Relaxed crystal structures

La2FeTe4 (Fd-3m), relaxed in r2SCAN+rVV10:
{"group": "Fd-3m", "origin": 2, "cell": {"a": 12.71}, "sites": [["La", "16c", 0, 0, 0], ["Fe", "8b", 0.375, 0.375, 0.375], ["Te", "32e", 0.2531, 0.2531, 0.2531]]}

La2FeTe4 (P21), relaxed in r2SCAN+rVV10:
{"group": "P2_1", "cell": {"a": 7.424, "b": 8.085, "c": 7.67, "beta": 98.76}, "sites": [["La", "2a", 0.3053, 0.05, 0.9416], ["La", "2a", 0.6965, 0.9502, 0.5514], ["Fe", "2a", 0.0796, 0.6567, 0.813], ["Te", "2a", 0.0941, 0.3928, 0.0307], ["Te", "2a", 0.9034, 0.6015, 0.5014], ["Te", "2a", 0.578, 0.2712, 0.7541], ["Te", "2a", 0.4119, 0.7264, 0.749]]}

La2FeTe4 (I-4m2), relaxed in r2SCAN+rVV10:
{"group": "I-4m2", "cell": {"a": 4.452, "c": 23.562}, "sites": [["La", "4e", 0, 0, 0.3393], ["Fe", "2a", 0, 0, 0], ["Te", "4f", 0, 0.5, 0.0589], ["Te", "4e", 0, 0, 0.1974]]}

La2FeTe4 (Immm), relaxed in r2SCAN+rVV10:
{"group": "Immm", "cell": {"a": 4.519, "b": 4.585, "c": 217.111}, "sites": [["La", "4i", 0, 0, 0.0476], ["La", "4i", 0, 0, 0.0898], ["La", "4i", 0, 0, 0.1323], ["La", "4i", 0, 0, 0.1747], ["La", "4i", 0, 0, 0.2172], ["La", "4i", 0, 0, 0.2596], ["La", "4i", 0, 0, 0.3021], ["La", "4i", 0, 0, 0.3445], ["La", "4i", 0, 0, 0.387], ["La", "4i", 0, 0, 0.4294], ["La", "4i", 0, 0, 0.4714], ["Fe", "2c", 0.5, 0.5, 0], ["Fe", "4e", 0.2502, 0, 0], ["Fe", "4j", 0.5, 0, 0.4946], ["Fe", "4i", 0, 0, 0.0106], ["Fe", "8l", 0, 0.2531, 0.4899], ["Te", "4i", 0, 0, 0.032], ["Te", "4i", 0, 0, 0.0745], ["Te", "4i", 0, 0, 0.117], ["Te", "4i", 0, 0, 0.1594], ["Te", "4i", 0, 0, 0.2019], ["Te", "4i", 0, 0, 0.2443], ["Te", "4i", 0, 0, 0.2868], ["Te", "4i", 0, 0, 0.3292], ["Te", "4i", 0, 0, 0.3717], ["Te", "4i", 0, 0, 0.4142], ["Te", "4i", 0, 0, 0.4565], ["Te", "4j", 0.5, 0, 0.059], ["Te", "4j", 0.5, 0, 0.1014], ["Te", "4j", 0.5, 0, 0.1439], ["Te", "4j", 0.5, 0, 0.1863], ["Te", "4j", 0.5, 0, 0.2288], ["Te", "4j", 0.5, 0, 0.2712], ["Te", "4j", 0.5, 0, 0.3137], ["Te", "4j", 0.5, 0, 0.3561], ["Te", "4j", 0.5, 0, 0.3986], ["Te", "4j", 0.5, 0, 0.441], ["Te", "4j", 0.5, 0, 0.4825]]}

La2FeTe4 (C2), relaxed in r2SCAN+rVV10:
{"group": "C2", "cell": {"a": 13.758, "b": 9.127, "c": 9.575, "beta": 132.69}, "sites": [["La", "2a", 0, 0, 0], ["La", "2b", 0, 0.237, 0.5], ["La", "4c", 0.2496, 0.3709, 0.3512], ["Fe", "4c", 0.0051, 0.6111, 0.2132], ["Te", "4c", 0.0537, 0.9021, 0.7386], ["Te", "4c", 0.0634, 0.3182, 0.8773], ["Te", "4c", 0.1765, 0.6863, 0.1773], ["Te", "4c", 0.1826, 0.5337, 0.5945]]}

La2MgTe4 (I212121), no spin, relaxed in r2SCAN+rVV10:
{"group": "I2_12_12_1", "cell": {"a": 9.291, "b": 9.406, "c": 10.112}, "sites": [["La", "4a", 0.1265, 0, 0.25], ["La", "4b", 0.25, 0.636, 0], ["Mg", "4c", 0, 0.25, 0.9588], ["Te", "8d", 0.0685, 0.0517, 0.5664], ["Te", "8d", 0.203, 0.3205, 0.1799]]}

La2FeTe4 (Pbam), relaxed in r2SCAN+rVV10:
{"group": "Pbam", "cell": {"a": 7.856, "b": 12.614, "c": 4.553}, "sites": [["La", "4h", 0.096, 0.325, 0.5], ["Fe", "2a", 0, 0, 0], ["Te", "4h", 0.2319, 0.0563, 0.5], ["Te", "4g", 0.3831, 0.2993, 0]]}

La2FeTe4 (P-1), relaxed in r2SCAN+rVV10:
{"group": "P-1", "cell": {"a": 6.43, "b": 7.612, "c": 9.081, "alpha": 107.43, "beta": 90.28, "gamma": 91.81}, "sites": [["La", "2i", 0.2402, 0.2364, 0.4318], ["La", "2i", 0.2502, 0.2449, 0.9382], ["Fe", "2i", 0.3676, 0.7913, 0.3197], ["Te", "2i", 0.0294, 0.5216, 0.2561], ["Te", "2i", 0.2399, 0.9227, 0.1001], ["Te", "2i", 0.2673, 0.9341, 0.6115], ["Te", "2i", 0.4634, 0.5235, 0.7535]]}

La2FeTe4 (I4/mmm), relaxed in r2SCAN+rVV10:
{"group": "I4/mmm", "cell": {"a": 4.548, "c": 195.791}, "sites": [["La", "4e", 0, 0, 0.0553], ["La", "4e", 0, 0, 0.1022], ["La", "4e", 0, 0, 0.1493], ["La", "4e", 0, 0, 0.1963], ["La", "4e", 0, 0, 0.2425], ["La", "4e", 0, 0, 0.2785], ["La", "4e", 0, 0, 0.3251], ["La", "4e", 0, 0, 0.3721], ["La", "4e", 0, 0, 0.4192], ["La", "4e", 0, 0, 0.4659], ["Fe", "2a", 0, 0, 0], ["Fe", "2b", 0, 0, 0.5], ["Fe", "8g", 0, 0.5, 0.0065], ["Fe", "4e", 0, 0, 0.0128], ["Fe", "4e", 0, 0, 0.4874], ["Te", "4e", 0, 0, 0.0381], ["Te", "4e", 0, 0, 0.0852], ["Te", "4e", 0, 0, 0.1323], ["Te", "4e", 0, 0, 0.1794], ["Te", "4e", 0, 0, 0.2262], ["Te", "4e", 0, 0, 0.2594], ["Te", "4e", 0, 0, 0.308], ["Te", "4e", 0, 0, 0.3551], ["Te", "4e", 0, 0, 0.4022], ["Te", "4e", 0, 0, 0.4492], ["Te", "8g", 0, 0.5, 0.0208], ["Te", "8g", 0, 0.5, 0.0679], ["Te", "8g", 0, 0.5, 0.115], ["Te", "8g", 0, 0.5, 0.1621], ["Te", "8g", 0, 0.5, 0.2092]]}

La2FeTe4 (P-1), relaxed in r2SCAN+rVV10:
{"group": "P-1", "cell": {"a": 7.345, "b": 8.086, "c": 7.872, "alpha": 89.42, "beta": 98.08, "gamma": 90.43}, "sites": [["La", "2i", 0.3089, 0.0524, 0.2047], ["La", "2i", 0.6873, 0.5499, 0.3049], ["Fe", "2i", 0.0689, 0.634, 0.0465], ["Te", "2i", 0.0901, 0.3891, 0.2787], ["Te", "2i", 0.9071, 0.8714, 0.1951], ["Te", "2i", 0.5921, 0.2757, 0.0026], ["Te", "2i", 0.416, 0.7726, 0.4952]]}

La2FeTe4 (P-1), relaxed in r2SCAN+rVV10:
{"group": "P-1", "cell": {"a": 8.575, "b": 9.192, "c": 11.975, "alpha": 87.49, "beta": 89.94, "gamma": 89.84}, "sites": [["La", "2i", 0.1232, 0.137, 0.3184], ["La", "2i", 0.1259, 0.6335, 0.3266], ["La", "2i", 0.3731, 0.3669, 0.6702], ["La", "2i", 0.3747, 0.8632, 0.6812], ["Fe", "2i", 0.1217, 0.5892, 0.9895], ["Fe", "2i", 0.3637, 0.3798, 0.013], ["Te", "2i", 0.1218, 0.3511, 0.8777], ["Te", "2i", 0.1249, 0.1194, 0.6049], ["Te", "2i", 0.1247, 0.6179, 0.6], ["Te", "2i", 0.1265, 0.8388, 0.8772], ["Te", "2i", 0.3724, 0.1344, 0.121], ["Te", "2i", 0.3751, 0.3811, 0.3965], ["Te", "2i", 0.3752, 0.8789, 0.3928], ["Te", "2i", 0.3806, 0.6281, 0.1136]]}

La2FeTe4 (P21/m), relaxed in r2SCAN+rVV10:
{"group": "P2_1/m", "cell": {"a": 13.05, "b": 4.432, "c": 21.394, "beta": 98.23}, "sites": [["La", "2e", 0.0157, 0.25, 0.3073], ["La", "2e", 0.2339, 0.25, 0.1554], ["La", "2e", 0.3833, 0.25, 0.7657], ["La", "2e", 0.6117, 0.25, 0.6248], ["La", "2e", 0.8218, 0.25, 0.4728], ["La", "2e", 0.8883, 0.25, 0.0853], ["Fe", "2e", 0.4345, 0.25, 0.9435], ["Fe", "2e", 0.4587, 0.25, 0.0565], ["Fe", "2e", 0.6086, 0.25, 0.0009], ["Te", "2e", 0.0264, 0.25, 0.5821], ["Te", "2e", 0.1153, 0.25, 0.7932], ["Te", "2e", 0.2282, 0.25, 0.4209], ["Te", "2e", 0.2536, 0.25, 0.0001], ["Te", "2e", 0.3439, 0.25, 0.608], ["Te", "2e", 0.443, 0.25, 0.2739], ["Te", "2e", 0.5541, 0.25, 0.4624], ["Te", "2e", 0.5943, 0.25, 0.871], ["Te", "2e", 0.6545, 0.25, 0.1297], ["Te", "2e", 0.764, 0.25, 0.3152], ["Te", "2e", 0.8187, 0.25, 0.7373], ["Te", "2e", 0.9291, 0.25, 0.9244]]}

La2FeTe4 (P21/m), relaxed in r2SCAN:
{"group": "P2_1/m", "cell": {"a": 13.132, "b": 4.458, "c": 21.518, "beta": 98.23}, "sites": [["La", "2e", 0.0149, 0.25, 0.3073], ["La", "2e", 0.2342, 0.25, 0.1554], ["La", "2e", 0.3831, 0.25, 0.7653], ["La", "2e", 0.6126, 0.25, 0.6251], ["La", "2e", 0.8218, 0.25, 0.4729], ["La", "2e", 0.8881, 0.25, 0.0853], ["Fe", "2e", 0.4348, 0.25, 0.9437], ["Fe", "2e", 0.459, 0.25, 0.056], ["Fe", "2e", 0.6077, 0.25, 0.0009], ["Te", "2e", 0.0265, 0.25, 0.5819], ["Te", "2e", 0.1155, 0.25, 0.7932], ["Te", "2e", 0.2278, 0.25, 0.4208], ["Te", "2e", 0.2539, 0.25, 0], ["Te", "2e", 0.3447, 0.25, 0.6076], ["Te", "2e", 0.4427, 0.25, 0.274], ["Te", "2e", 0.5537, 0.25, 0.4624], ["Te", "2e", 0.5942, 0.25, 0.8712], ["Te", "2e", 0.6539, 0.25, 0.1296], ["Te", "2e", 0.7634, 0.25, 0.3157], ["Te", "2e", 0.8192, 0.25, 0.7374], ["Te", "2e", 0.9294, 0.25, 0.9241]]}
